Relaxed structures: C2/m TaSb2(10-1) on Pnma SrGd2O4(001)

3 cells of TaSb2(10-1) on 3 of SrGd2O4(001), with [111] along [010]; the film is strained by +4.6% and −3.6% in the plane and −0.2% along its normal. The learned potential PET-MAD placed the film on the substrate, for up to three pairs of terminations. DFT then relaxed up to 6 Å on each side of the interface, with the rest of the substrate held and the rest of the film rigid, and the same atoms of each slab alone.

The interface (48 Gd, 96 O, 36 Sb, 24 Sr and 18 Ta atoms), relaxed in r2SCAN+rVV10:
222
Lattice="-10.3514 0 0 -3.4505 -10.0542 0 0 0 50.4" pbc="T T F"
O -9.487 -4.756 7.569
O -6.037 -4.756 7.569
O -2.586 -4.756 7.569
O -11.213 -7.879 8.197
O -7.763 -7.879 8.197
O -4.312 -7.879 8.197
Sr -9.488 -2.558 8.328
Sr -6.038 -2.558 8.328
Sr -2.587 -2.558 8.328
Gd -11.213 -5.678 8.493
Gd -7.763 -5.678 8.493
Gd -4.312 -5.678 8.493
Gd -12.939 -9.071 8.693
Gd -9.488 -9.071 8.693
Gd -6.038 -9.071 8.693
O -7.764 -0.697 8.789
O -4.313 -0.697 8.789
O -0.863 -0.697 8.789
O -11.213 -3.575 9.811
O -7.763 -3.575 9.811
O -4.313 -3.575 9.811
O -9.489 -6.241 10.178
O -6.039 -6.241 10.178
O -2.589 -6.241 10.178
O -12.939 -9.345 10.829
O -9.489 -9.345 10.829
O -6.038 -9.345 10.829
Gd -7.763 -0.832 11.214
Gd -4.313 -0.832 11.214
Gd -0.862 -0.832 11.214
Gd -9.489 -4.276 11.259
Gd -6.038 -4.276 11.259
Gd -2.588 -4.276 11.259
Sr -11.215 -7.463 11.594
Sr -7.764 -7.463 11.594
Sr -4.314 -7.463 11.594
O -9.489 -2.099 12.022
O -6.038 -2.099 12.022
O -2.588 -2.099 12.022
O -11.214 -4.92 12.46
O -7.763 -4.92 12.46
O -4.313 -4.92 12.46
O -11.214 -9.947 13.257
O -7.763 -9.947 13.257
O -4.313 -9.947 13.257
O -9.489 -7.181 13.702
O -6.038 -7.181 13.702
O -2.588 -7.181 13.702
Sr -7.763 -2.513 14.063
Sr -4.313 -2.513 14.063
Sr -0.863 -2.513 14.063
Gd -12.939 -9.307 14.505
Gd -9.489 -9.307 14.505
Gd -6.038 -9.307 14.505
Gd -11.214 -5.859 14.527
Gd -7.763 -5.859 14.527
Gd -4.313 -5.859 14.527
O -9.489 -4.299 14.902
O -6.038 -4.299 14.902
O -2.588 -4.299 14.902
O -9.489 -1.311 15.637
O -6.038 -1.311 15.637
O -2.588 -1.311 15.637
O -11.214 -8.743 16.07
O -7.763 -8.743 16.07
O -4.313 -8.743 16.07
O -11.214 -5.755 16.804
O -7.763 -5.755 16.804
O -4.313 -5.755 16.804
Gd -9.489 -4.195 17.18
Gd -6.038 -4.195 17.18
Gd -2.588 -4.195 17.18
Gd -7.763 -0.748 17.201
Gd -4.313 -0.748 17.201
Gd -0.863 -0.748 17.201
Sr -9.489 -7.541 17.644
Sr -6.038 -7.541 17.644
Sr -2.588 -7.541 17.644
O -11.214 -2.873 18.004
O -7.763 -2.873 18.004
O -4.313 -2.873 18.004
O -9.489 -0.107 18.45
O -6.038 -0.107 18.45
O -2.588 -0.107 18.45
O -9.489 -5.135 19.247
O -6.038 -5.135 19.247
O -2.588 -5.135 19.247
O -11.214 -7.9 19.693
O -7.763 -7.9 19.693
O -4.313 -7.9 19.693
Sr -9.489 -2.514 20.053
Sr -6.038 -2.514 20.053
Sr -2.588 -2.514 20.053
Gd -12.939 -9.222 20.517
Gd -9.489 -9.222 20.517
Gd -6.038 -9.222 20.517
Gd -11.214 -5.775 20.496
Gd -7.763 -5.775 20.496
Gd -4.313 -5.775 20.496
O -7.763 -0.728 20.893
O -4.313 -0.728 20.893
O -0.863 -0.728 20.893
O -11.214 -3.716 21.627
O -7.763 -3.716 21.627
O -4.313 -3.716 21.627
O -9.489 -6.338 22.06
O -6.038 -6.338 22.06
O -2.588 -6.338 22.06
O -12.939 -9.326 22.794
O -9.489 -9.326 22.794
O -6.038 -9.326 22.794
Gd -9.489 -4.28 23.192
Gd -6.038 -4.28 23.192
Gd -2.588 -4.28 23.192
Gd -7.764 -0.832 23.17
Gd -4.313 -0.832 23.17
Gd -0.863 -0.832 23.17
Sr -11.214 -7.54 23.634
Sr -7.763 -7.54 23.634
Sr -4.313 -7.54 23.634
O -9.489 -2.154 23.995
O -6.038 -2.154 23.995
O -2.588 -2.154 23.995
O -11.214 -4.92 24.44
O -7.763 -4.92 24.44
O -4.313 -4.92 24.44
O -11.235 -9.916 25.207
O -7.779 -9.886 25.174
O -4.261 -9.907 25.193
O -2.568 -7.157 25.663
O -9.49 -7.128 25.652
O -6.041 -7.145 25.697
Sr -4.319 -2.567 26.148
Sr -11.197 -2.493 26.065
Sr -7.748 -2.453 26.179
Gd -9.503 -9.273 26.414
Gd -6.018 -9.325 26.352
Gd -12.921 -9.28 26.498
Gd -11.204 -5.858 26.505
Gd -4.29 -5.886 26.502
Gd -7.771 -5.822 26.474
O -9.508 -4.272 26.89
O -6.051 -4.346 26.905
O -2.532 -4.316 26.867
O -2.544 -1.168 27.532
O -9.473 -1.221 27.63
O -6.09 -1.11 27.592
O -4.314 -8.691 27.943
O -7.813 -8.758 27.992
O -11.164 -8.697 28.082
O -4.248 -5.85 28.818
O -7.781 -5.811 28.802
O -4.32 -2.945 28.766
O -11.189 -5.798 28.858
Gd -4.316 -0.808 28.999
Gd -6.021 -4.243 29.141
Gd -2.576 -4.196 29.076
Gd -9.498 -4.084 29.107
Sr -6.045 -7.612 29.235
Gd -0.825 -0.719 29.168
O -7.7 -2.889 29.288
Gd -7.784 -0.709 29.291
Sr -9.454 -7.477 29.453
O -11.254 -2.877 29.547
Sr -12.926 -7.617 29.667
O -12.983 -9.87 30.226
O -6.11 -9.852 30.269
O -5.794 -0.541 30.802
Sb -4.184 -3.244 32.043
Sb -5.53 -6.35 32.103
Sb -6.584 -9.675 32.233
Sb -9.21 -5.138 32.319
Sb -10.524 -8.233 32.475
Sb -8.299 -1.964 32.522
Ta -5.716 -0.699 32.717
Ta -7.903 -7.428 33.4
Ta -6.662 -4.071 33.406
Ta -2.759 -1.786 34.018
Ta -5.004 -8.398 34.066
Ta -3.866 -5.146 34.052
Sb -11.463 -4.209 34.256
Sb -10.367 -0.871 34.337
Sb -12.609 -7.565 34.351
Sb -7.382 -9.553 35.253
Sb -6.209 -6.155 35.337
Sb -5.055 -2.726 35.264
Sb -7.047 -0.191 35.838
Sb -9.328 -6.898 35.877
Sb -8.161 -3.545 35.876
Sb -3.998 -8.872 36.643
Sb -2.827 -5.483 36.635
Sb -1.682 -2.179 36.607
Ta -11.712 -7.921 37.138
Ta -10.544 -4.568 37.117
Ta -9.412 -1.218 37.141
Ta -8.731 -8.987 37.83
Ta -7.581 -5.636 37.83
Ta -6.431 -2.284 37.83
Sb -6.114 -8.04 38.395
Sb -4.964 -4.689 38.395
Sb -3.814 -1.338 38.395
Sb -11.077 -10.03 39.124
Sb -9.927 -6.679 39.124
Sb -8.777 -3.328 39.124
Sb -2.763 -7.398 39.699
Sb -1.613 -4.047 39.699
Sb -0.463 -0.695 39.699
Sb -7.814 -9.337 40.738
Sb -6.663 -5.986 40.738
Sb -5.513 -2.634 40.738
Ta -5.043 -8.453 41.004
Ta -3.893 -5.102 41.004
Ta -2.743 -1.75 41.004
Ta -12.496 -9.501 41.558
Ta -11.346 -6.15 41.558
Ta -10.196 -2.799 41.558
Sb -10.014 -8.492 42.488
Sb -8.864 -5.141 42.488
Sb -7.714 -1.789 42.488
Sb -3.352 -7.176 43.007
Sb -2.202 -3.825 43.007
Sb -1.052 -0.473 43.007

The strained slab of C2/m TaSb2(10-1) alone (36 Sb and 18 Ta atoms), relaxed in r2SCAN+rVV10:
54
Lattice="-10.3514 0 0 -3.4505 -10.0542 0 0 0 25.6" pbc="T T F"
Sb -6.602 -9.771 7.343
Sb -5.452 -6.42 7.343
Sb -4.302 -3.069 7.343
Sb -10.28 -8.454 7.758
Sb -9.13 -5.102 7.758
Sb -7.98 -1.751 7.758
Ta -7.77 -7.481 8.713
Ta -6.62 -4.13 8.713
Ta -5.47 -0.778 8.713
Ta -4.944 -8.489 9.266
Ta -3.794 -5.137 9.266
Ta -2.644 -1.786 9.266
Sb -12.497 -7.632 9.569
Sb -11.347 -4.281 9.569
Sb -10.197 -0.93 9.569
Sb -7.242 -9.545 10.614
Sb -6.092 -6.193 10.614
Sb -4.942 -2.842 10.614
Sb -9.227 -6.939 11.176
Sb -8.076 -3.588 11.176
Sb -6.926 -0.236 11.176
Sb -3.902 -8.895 11.889
Sb -2.752 -5.543 11.889
Sb -1.602 -2.192 11.889
Ta -11.623 -7.955 12.413
Ta -10.473 -4.603 12.413
Ta -9.323 -1.252 12.413
Ta -8.633 -9.028 13.129
Ta -7.483 -5.677 13.129
Ta -6.333 -2.326 13.129
Sb -6.016 -8.082 13.694
Sb -4.866 -4.73 13.694
Sb -3.716 -1.379 13.694
Sb -9.829 -6.72 14.422
Sb -8.679 -3.369 14.422
Sb -7.528 -0.017 14.422
Sb -2.665 -7.44 14.998
Sb -1.515 -4.088 14.998
Sb -0.365 -0.737 14.998
Sb -7.715 -9.378 16.037
Sb -6.565 -6.027 16.037
Sb -5.415 -2.675 16.037
Ta -4.945 -8.494 16.303
Ta -3.795 -5.143 16.303
Ta -2.645 -1.791 16.303
Ta -12.398 -9.543 16.856
Ta -11.248 -6.191 16.856
Ta -10.098 -2.84 16.856
Sb -9.916 -8.533 17.787
Sb -8.766 -5.182 17.787
Sb -7.616 -1.831 17.787
Sb -3.254 -7.217 18.306
Sb -2.104 -3.866 18.306
Sb -0.954 -0.514 18.306
